Relaxed surfaces of Ag2MgSiTe4 (I-4)

Miller indices refer to the conventional cell with roughly a = 6.4 Å, c = 12.0 Å. A slab's termination, or an adsorbate's site, needn't be the most stable one. Unless it was free, the lattice is the bulk crystal's, which may come from another functional.

A (101) slab (6 Ag, 3 Mg, 3 Si and 12 Te atoms), relaxed in r2SCAN+rVV10 with the first 11 atoms held:
24
Lattice="6.346 0 0 -3.173 6.8823 0 0 0 30.4532" pbc="T T F"
Mg 0 1.247 11.423
Te 1.46 6.025 11.991
Ag 3.173 3.957 12.831
Te 1.473 1.882 13.684
Ag 0 6.666 14.239
Te -1.46 4.458 15.007
Si 0 2.494 15.647
Te 4.873 0.536 16.275
Mg 3.173 5.204 17.055
Te 1.46 3.099 17.622
Ag 3.173 1.031 18.463
Te 0.918 4.761 7.734
Ag 3.047 6.186 8.334
Ag 2.833 3.319 8.967
Te 1.854 0.673 9.386
Si 0.016 5.46 9.997
Te -1.466 3.508 10.673
Te -1.682 5.809 19.282
Ag 0.2 3.884 20.028
Te 5.012 1.606 20.458
Si 3.224 6.493 21.291
Mg 2.8 2.187 21.957
Te 1.695 4.69 22.14
Te 1.395 0.267 23.237

A (110) slab (12 Ag, 6 Mg, 6 Si and 24 Te atoms), relaxed in r2SCAN+rVV10 with the first 24 atoms held:
48
Lattice="8.9746 0 0 0 12.2145 0 0 0 27.8619" pbc="T T F"
Te 0.01 4.66 11.518
Te 4.497 10.767 11.518
Ag 2.244 3.054 11.687
Mg 6.731 3.054 11.687
Mg 2.244 9.161 11.687
Ag 6.731 9.161 11.687
Te 4.477 4.66 11.857
Te 8.965 10.767 11.857
Si 0 0 13.931
Ag 4.487 0 13.931
Te 2.074 1.448 13.921
Te 6.901 1.448 13.941
Ag 0 6.107 13.931
Si 4.487 6.107 13.931
Te 2.413 7.555 13.941
Te 6.561 7.555 13.921
Te 4.497 4.66 16.005
Te 0.01 10.767 16.005
Mg 2.244 3.054 16.175
Ag 6.731 3.054 16.175
Ag 2.244 9.161 16.175
Mg 6.731 9.161 16.175
Te 8.965 4.66 16.344
Te 4.477 10.767 16.344
Te 4.91 10.964 7.381
Te 8.932 4.649 7.47
Ag 3.341 9.054 8.198
Mg 2.08 4.226 9.116
Te 7.153 8.078 9.083
Te 2.476 1.475 9.279
Te 6.523 1.765 9.272
Si 4.648 0.06 9.445
Si 8.762 6.186 9.378
Te 2.217 7.169 9.643
Ag 8.901 0.654 10.045
Ag 5.183 6.823 10.344
Ag 8.278 0.716 17.518
Ag 4.561 6.761 17.816
Te 2.271 1.062 18.218
Si 8.814 6.167 18.417
Si 4.7 0.079 18.483
Te 2.011 7.583 18.583
Te 6.939 7.872 18.59
Mg 2.407 10.333 18.746
Te 6.309 1.971 18.779
Ag 1.147 2.946 19.664
Te 4.53 10.757 20.392
Te 8.552 4.857 20.481

A (101) slab (12 Ag, 6 Mg, 6 Si and 24 Te atoms), relaxed in r2SCAN+rVV10 with the first 26 atoms held:
48
Lattice="7.5786 0 0 -2.2647 11.526 0 0 0 31.294" pbc="T T F"
Mg 3.789 5.241 11.423
Mg -1.132 11.004 11.423
Te -0.061 1.915 11.991
Te 2.596 7.678 11.991
Ag 4.922 1.225 12.831
Ag 0 6.988 12.831
Te 3.749 3.637 13.684
Te -1.172 9.4 13.684
Ag 1.132 2.972 14.239
Ag 3.789 8.735 14.239
Te -0.262 5.222 15.007
Te 2.395 10.985 15.007
Si 4.922 4.719 15.647
Si 0 10.482 15.647
Te 1.104 1.114 16.275
Te 3.761 6.877 16.275
Mg 6.054 0.703 17.055
Mg 1.132 6.466 17.055
Te 4.86 3.14 17.622
Te -0.061 8.903 17.622
Ag 2.265 2.45 18.463
Ag 4.922 8.213 18.463
Te 1.092 4.862 19.316
Te 3.749 10.625 19.316
Ag 6.054 4.197 19.87
Ag 1.132 9.96 19.87
Te 1.782 8.381 7.816
Te 6.49 2.954 7.876
Ag 6.808 0.428 8.489
Ag -0.426 7.608 9.055
Ag 4.279 2.025 9.203
Te 2.436 4.084 9.305
Te 5.138 9.571 9.439
Si 2.664 9.179 9.929
Si 0.096 3.542 10.01
Te 6.429 5.645 10.738
Te 1.519 11.358 10.698
Te 2.045 0.713 20.614
Te 4.631 6.5 20.679
Mg -1.623 8.947 20.941
Si 7.166 0.459 21.233
Mg 3.491 3.005 21.216
Si 2.195 6.007 21.289
Te 6.08 2.512 22.082
Te 0.742 7.946 22.069
Ag 2.734 9.643 22.311
Te 2.327 4.474 23.185
Te 5.125 10.403 23.169

A (121) slab (8 Ag, 4 Mg, 4 Si and 16 Te atoms), relaxed in r2SCAN+rVV10 with the first 13 atoms held:
32
Lattice="7.5786 0 0 0.3923 11.7398 0 0 0 26.1486" pbc="T T F"
Te 2.395 2.464 11.026
Si 7.579 1.715 11.347
Te 1.485 6.764 11.87
Ag 6.446 5.914 12.038
Te 7.909 11.122 12.322
Ag 5.314 10.113 12.729
Te 6.418 3.307 12.932
Mg 3.789 2.573 13.42
Te 5.052 7.52 13.791
Si 2.657 6.772 14.111
Te 3.749 0.081 14.634
Ag 1.525 10.971 14.802
Te 2.596 4.439 15.086
Te 7.756 8.661 8.25
Ag 7.141 11.178 8.756
Te 6.544 2.038 9.071
Te 5.457 5.548 9.325
Si 5.695 7.938 9.408
Ag 4.338 0.744 10.065
Te 4.181 9.784 10.085
Ag 3.185 5.087 10.646
Mg 1.515 9.225 10.697
Ag 7.356 3.623 15.616
Te 1.405 8.324 15.672
Mg 6.322 7.332 16.342
Te 7.528 0.863 16.735
Si 5.155 0.047 16.872
Ag 4.557 3.853 16.914
Mg 2.71 10.911 17.29
Te 6.723 5.126 17.8
Te 5.155 9.506 17.834
Te 3.703 1.512 18.253

A (102) slab (10 Ag, 5 Mg, 5 Si and 20 Te atoms), relaxed in r2SCAN+rVV10 with the first 8 atoms held:
40
Lattice="6.346 0 0 0 17.6148 0 0 0 23.4815" pbc="T T F"
Te 4.633 15.271 11.6
Te 4.873 2.179 11.705
Si 0 4.235 11.736
Ag 0 8.639 11.736
Ag 0 13.042 11.736
Mg 0 17.446 11.736
Te 4.886 6.3 11.757
Te 4.646 10.804 11.881
Te 4.534 2.213 6.616
Te 4.786 6.686 7.274
Te 4.868 10.702 7.261
Te 4.386 15.4 7.423
Ag 5.817 0.175 7.958
Mg 5.776 4.102 7.969
Si 5.934 8.656 8.108
Ag 5.723 13.162 8.097
Ag 3.766 1.956 9.189
Te 1.613 8.619 9.462
Mg 3.198 11 9.515
Te 1.674 13.265 9.52
Si 3.093 15.38 9.514
Ag 3.166 6.208 9.586
Te 1.749 17.512 9.573
Te 1.526 4.002 9.728
Ag 3.181 2.295 13.897
Te 1.274 4.247 13.912
Te 1.712 8.611 13.877
Si 3.117 10.698 13.923
Te 1.88 12.944 13.858
Mg 3.326 6.247 14.16
Ag 3.59 15.279 14.182
Te 1.312 17.167 14.169
Mg 5.898 12.78 15.254
Si 5.474 16.953 15.304
Ag 5.806 8.144 15.433
Ag 5.341 3.751 15.499
Te 4.456 10.602 16.016
Te 4.327 1.299 16.204
Te 4.488 6.085 16.563
Te 4.881 14.956 16.638
